Relaxed structures: Pbca ZnAs(010) on Fd-3m Si(100)

2 cells of ZnAs(010) on 6 of Si(100), with [001] along [011]; the film is strained by +2.0% and +1.8% in the plane and −0.9% along its normal. The learned potential PET-MAD placed the film on the substrate, for up to three pairs of terminations. DFT then relaxed up to 6 Å on each side of the interface, with the rest of the substrate held and the rest of the film rigid, and the same atoms of each slab alone.

The interface (56 As, 12 H, 102 Si and 56 Zn atoms), relaxed in r2SCAN+rVV10:
226
Lattice="7.6806 0 0 0 11.5209 0 0 0 61.44" pbc="T T F"
H 1.923 1.66 6.787
H 5.763 1.66 6.787
H 1.923 5.5 6.787
H 5.763 5.5 6.787
H 1.923 9.34 6.787
H 5.763 9.34 6.787
H 1.915 3.691 7.937
H 5.755 3.691 7.937
H 1.915 7.531 7.937
H 5.755 7.531 7.937
H 1.915 11.371 7.937
H 5.755 11.371 7.937
Si 1.92 2.223 8.16
Si 5.76 2.223 8.16
Si 1.92 6.063 8.16
Si 5.76 6.063 8.16
Si 1.92 9.904 8.16
Si 5.76 9.904 8.16
Si 3.839 1.896 9.451
Si 7.679 1.896 9.451
Si 3.839 5.736 9.451
Si 7.679 5.736 9.451
Si 3.839 9.576 9.451
Si 7.679 9.576 9.451
Si 0 3.818 10.808
Si 3.841 3.818 10.808
Si 0 7.658 10.808
Si 3.841 7.658 10.808
Si 0 11.498 10.808
Si 3.841 11.498 10.808
Si 1.92 0.002 12.164
Si 5.76 0.002 12.164
Si 1.92 3.842 12.164
Si 5.76 3.842 12.164
Si 1.92 7.683 12.164
Si 5.76 7.683 12.164
Si 1.92 1.92 13.519
Si 5.76 1.92 13.519
Si 1.92 5.76 13.519
Si 5.76 5.76 13.519
Si 1.92 9.601 13.519
Si 5.76 9.601 13.519
Si 0 1.92 14.876
Si 3.84 1.92 14.876
Si 0 5.76 14.876
Si 3.84 5.76 14.876
Si 0 9.601 14.876
Si 3.84 9.601 14.876
Si 0 0 16.234
Si 3.84 0 16.234
Si 0 3.84 16.234
Si 3.84 3.84 16.234
Si 0 7.681 16.234
Si 3.84 7.681 16.234
Si 1.92 0 17.592
Si 5.76 0 17.592
Si 1.92 3.84 17.592
Si 5.76 3.84 17.592
Si 1.92 7.681 17.592
Si 5.76 7.681 17.592
Si 1.92 1.92 18.95
Si 5.76 1.92 18.95
Si 1.92 5.76 18.95
Si 5.76 5.76 18.95
Si 1.92 9.601 18.95
Si 5.76 9.601 18.95
Si 0 1.92 20.307
Si 3.84 1.92 20.307
Si 0 5.76 20.307
Si 3.84 5.76 20.307
Si 0 9.601 20.307
Si 3.84 9.601 20.307
Si 0 0 21.665
Si 3.84 0 21.665
Si 0 3.84 21.665
Si 3.84 3.84 21.665
Si 0 7.681 21.665
Si 3.84 7.681 21.665
Si 1.92 0 23.023
Si 5.76 0 23.023
Si 1.92 3.84 23.023
Si 5.76 3.84 23.023
Si 1.92 7.681 23.023
Si 5.76 7.681 23.023
Si 1.92 1.92 24.381
Si 5.76 1.92 24.381
Si 1.92 5.76 24.381
Si 5.76 5.76 24.381
Si 1.92 9.601 24.381
Si 5.76 9.601 24.381
Si 0.006 1.927 25.66
Si 0.022 5.752 25.742
Si 0.013 9.631 25.746
Si 3.827 1.921 25.773
Si 3.822 5.816 25.775
Si 3.82 9.536 25.771
Si 0.057 3.776 27.042
Si 0.002 0.093 27.052
Si 3.852 3.892 27.102
Si 0.006 7.689 27.073
Si 3.783 11.464 27.081
Si 3.743 7.674 27.28
Si 5.733 0.007 28.347
Si 5.821 3.808 28.382
Si 5.797 7.685 28.446
Si 1.89 0.024 28.485
Si 1.948 3.79 28.475
Si 1.757 7.7 28.717
Si 6.237 9.657 29.631
Si 5.865 1.891 29.719
Si 1.085 5.613 29.709
Si 6.37 5.737 29.661
Si 0.96 9.751 29.746
Si 2.105 1.912 29.904
Zn 0.116 1.883 31.012
As 4.093 2.224 31.292
Zn 5.489 4.477 31.603
As 3.425 7.859 31.831
Zn 5.271 9.674 31.77
Zn 6.845 6.752 32.045
As 1.119 10.635 32.01
As 1.282 5.157 32.093
As 7.305 3.508 32.913
As 4.827 0.476 32.974
As 7.31 9.041 33.103
Zn 3.311 4.28 33.187
As 4.734 6.353 33.217
Zn 3.137 9.969 33.243
Zn 7.378 0.838 33.263
Zn 1.49 7.365 33.36
Zn 4.965 1.495 35.246
Zn 6.836 4.366 35.227
Zn 6.816 10.057 35.308
Zn 4.985 7.308 35.41
As 0.848 0.442 35.459
As 3.232 3.35 35.471
As 0.934 6.247 35.535
As 3.205 9.141 35.554
As 7.068 2.043 36.579
As 4.756 4.936 36.574
As 7.068 7.804 36.579
As 4.756 10.697 36.574
Zn 2.95 1.045 36.855
Zn 1.179 3.942 36.855
Zn 2.95 6.805 36.855
Zn 1.179 9.702 36.855
Zn 6.79 1.041 38.816
Zn 5.018 3.943 38.814
Zn 6.79 6.802 38.816
Zn 5.018 9.704 38.814
As 3.226 2.047 39.092
As 0.914 4.935 39.096
As 3.226 7.808 39.092
As 0.914 10.695 39.096
As 7.067 3.35 40.147
As 7.067 9.11 40.147
As 4.755 0.483 40.156
As 4.755 6.243 40.156
Zn 1.187 1.481 40.422
Zn 2.968 4.347 40.429
Zn 1.187 7.241 40.422
Zn 2.968 10.107 40.429
Zn 5.029 1.484 42.395
Zn 6.809 4.345 42.389
Zn 5.029 7.245 42.395
Zn 6.809 10.106 42.389
As 0.917 0.479 42.661
As 3.231 3.349 42.672
As 0.917 6.24 42.661
As 3.231 9.11 42.672
As 7.068 2.043 43.725
As 4.756 4.936 43.72
As 7.068 7.804 43.725
As 4.756 10.697 43.72
Zn 2.95 1.045 44.001
Zn 1.179 3.942 44.001
Zn 2.95 6.805 44.001
Zn 1.179 9.702 44.001
Zn 6.79 1.041 45.962
Zn 5.018 3.943 45.961
Zn 6.79 6.802 45.962
Zn 5.018 9.704 45.961
As 3.226 2.047 46.238
As 0.914 4.935 46.242
As 3.226 7.808 46.238
As 0.914 10.695 46.242
As 4.755 0.483 47.302
As 7.067 3.35 47.293
As 4.755 6.243 47.302
As 7.067 9.11 47.293
Zn 1.187 1.481 47.568
Zn 2.968 4.347 47.575
Zn 1.187 7.241 47.568
Zn 2.968 10.107 47.575
Zn 5.029 1.484 49.541
Zn 6.809 4.345 49.535
Zn 5.029 7.245 49.541
Zn 6.809 10.106 49.535
As 0.917 0.479 49.807
As 3.231 3.349 49.818
As 0.917 6.24 49.807
As 3.231 9.11 49.818
As 7.056 2.072 50.84
As 4.78 4.952 50.836
As 7.056 7.833 50.84
As 4.78 10.713 50.836
Zn 2.974 1.061 51.12
Zn 1.178 3.954 51.124
Zn 2.974 6.822 51.12
Zn 1.178 9.714 51.124
Zn 6.253 1.518 53.106
Zn 5.575 4.405 53.104
Zn 6.253 7.278 53.106
Zn 5.575 10.166 53.104
As 3.322 1.993 53.366
As 0.817 4.873 53.367
As 3.322 7.753 53.366
As 0.817 10.634 53.367
Zn 1.014 1.526 53.918
Zn 3.125 4.402 53.92
Zn 1.014 7.287 53.918
Zn 3.125 10.163 53.92
As 4.671 0.432 54.703
As 7.147 3.312 54.705
As 4.671 6.193 54.703
As 7.147 9.072 54.705

The strained slab of Pbca ZnAs(010) alone (56 As and 56 Zn atoms), relaxed in r2SCAN+rVV10:
112
Lattice="7.6806 0 0 0 11.5209 0 0 0 38.4" pbc="T T F"
As 3.326 2.125 7.68
As 0.841 5.003 7.679
As 3.327 7.886 7.681
As 0.841 10.764 7.678
Zn 7.001 1.045 8.443
Zn 7 6.806 8.443
Zn 4.84 3.931 8.452
Zn 4.84 9.691 8.452
As 4.698 0.565 9.01
As 7.147 3.441 9.003
As 4.698 6.325 9.01
As 7.147 9.201 9.003
Zn 1.756 1.012 9.276
Zn 2.402 3.886 9.284
Zn 1.756 6.772 9.276
Zn 2.402 9.647 9.284
Zn 5.021 1.487 11.269
Zn 6.822 4.353 11.264
Zn 5.021 7.248 11.269
Zn 6.822 10.113 11.264
As 0.945 0.477 11.555
As 3.217 3.36 11.564
As 0.945 6.238 11.555
As 3.217 9.12 11.565
As 7.081 2.064 12.587
As 4.769 4.957 12.582
As 7.081 7.824 12.587
As 4.769 10.717 12.582
Zn 2.963 1.065 12.863
Zn 1.192 3.962 12.863
Zn 2.963 6.826 12.863
Zn 1.192 9.723 12.863
Zn 6.803 1.062 14.824
Zn 5.031 3.964 14.822
Zn 6.803 6.822 14.824
Zn 5.031 9.724 14.822
As 3.238 2.068 15.1
As 0.926 4.955 15.104
As 3.238 7.829 15.1
As 0.926 10.716 15.104
As 4.768 0.503 16.164
As 7.079 3.37 16.155
As 4.768 6.263 16.164
As 7.079 9.131 16.155
Zn 1.199 1.502 16.43
Zn 2.981 4.367 16.437
Zn 1.199 7.262 16.43
Zn 2.981 10.128 16.437
Zn 5.041 1.505 18.403
Zn 6.821 4.365 18.396
Zn 5.041 7.265 18.403
Zn 6.821 10.126 18.396
As 0.93 0.5 18.669
As 3.243 3.37 18.68
As 0.93 6.26 18.669
As 3.243 9.13 18.68
As 7.081 2.064 19.733
As 4.769 4.957 19.728
As 7.081 7.824 19.733
As 4.769 10.717 19.728
Zn 2.963 1.065 20.009
Zn 1.192 3.962 20.009
Zn 2.963 6.826 20.009
Zn 1.192 9.723 20.009
Zn 6.803 1.062 21.97
Zn 5.031 3.964 21.968
Zn 6.803 6.822 21.97
Zn 5.031 9.724 21.968
As 3.238 2.068 22.246
As 3.238 7.829 22.246
As 0.926 4.955 22.25
As 0.926 10.716 22.25
As 4.768 0.503 23.31
As 7.079 3.37 23.301
As 4.768 6.263 23.31
As 7.079 9.131 23.301
Zn 1.199 1.502 23.576
Zn 2.981 4.367 23.583
Zn 1.199 7.262 23.576
Zn 2.981 10.128 23.583
Zn 5.041 1.505 25.549
Zn 6.821 4.365 25.543
Zn 5.041 7.265 25.549
Zn 6.821 10.126 25.543
As 0.93 0.5 25.815
As 3.243 3.37 25.826
As 0.93 6.26 25.815
As 3.243 9.13 25.826
As 7.069 2.093 26.848
As 4.793 4.973 26.844
As 7.069 7.853 26.848
As 4.793 10.733 26.844
Zn 2.986 1.082 27.128
Zn 1.19 3.974 27.132
Zn 2.986 6.842 27.128
Zn 1.19 9.735 27.132
Zn 6.266 1.538 29.114
Zn 5.588 4.426 29.112
Zn 6.266 7.299 29.114
Zn 5.588 10.186 29.112
As 3.335 2.013 29.374
As 0.83 4.894 29.375
As 3.335 7.774 29.374
As 0.83 10.654 29.375
Zn 1.026 1.547 29.926
Zn 3.138 4.423 29.928
Zn 1.026 7.307 29.926
Zn 3.138 10.184 29.928
As 4.684 0.453 30.711
As 7.159 3.332 30.713
As 4.684 6.213 30.711
As 7.159 9.093 30.713
